Relaxed point defects in LiPdHf (P4/nmm)

Each is one defect in a periodic cell, named by the atoms that it adds and removes. Nearby atoms may have rearranged, and its site needn't be the most stable one. Unless it was free, the lattice is the bulk crystal's, which may come from another functional.

One interstitial H atom (HHf8Li8Pd8), relaxed in r2SCAN with the lattice free:
25
Lattice="6.5786 0 0 -3.2893 -3.2893 9.471 -13.1572 -13.1571 18.9421" pbc="T T T"
Pd 2.49 -0.826 2.187
Pd 5.742 -0.826 2.187
Hf -2.462 -2.478 3.71
Hf 0.827 -2.431 3.662
Li -4.111 -4.115 8.787
Li -0.814 -4.115 8.787
Li -2.462 -5.764 10.146
Li -5.752 -5.771 10.156
Pd -7.382 -7.404 11.66
Pd -4.121 -7.404 11.66
Hf -9.041 -9.088 13.133
Hf -5.752 -9.041 13.181
H -2.462 -7.404 14.202
Hf -7.357 -7.404 15.271
Hf -4.146 -7.404 15.271
Pd -9.041 -9.063 16.744
Pd -5.752 -9.068 16.745
Li -10.675 -10.694 18.248
Li -7.407 -10.694 18.248
Li -12.33 -12.334 19.617
Li -9.041 -12.327 19.627
Hf -13.967 -13.983 24.694
Hf -10.693 -13.983 24.694
Pd -12.33 -15.613 26.215
Pd -9.041 -15.609 26.216
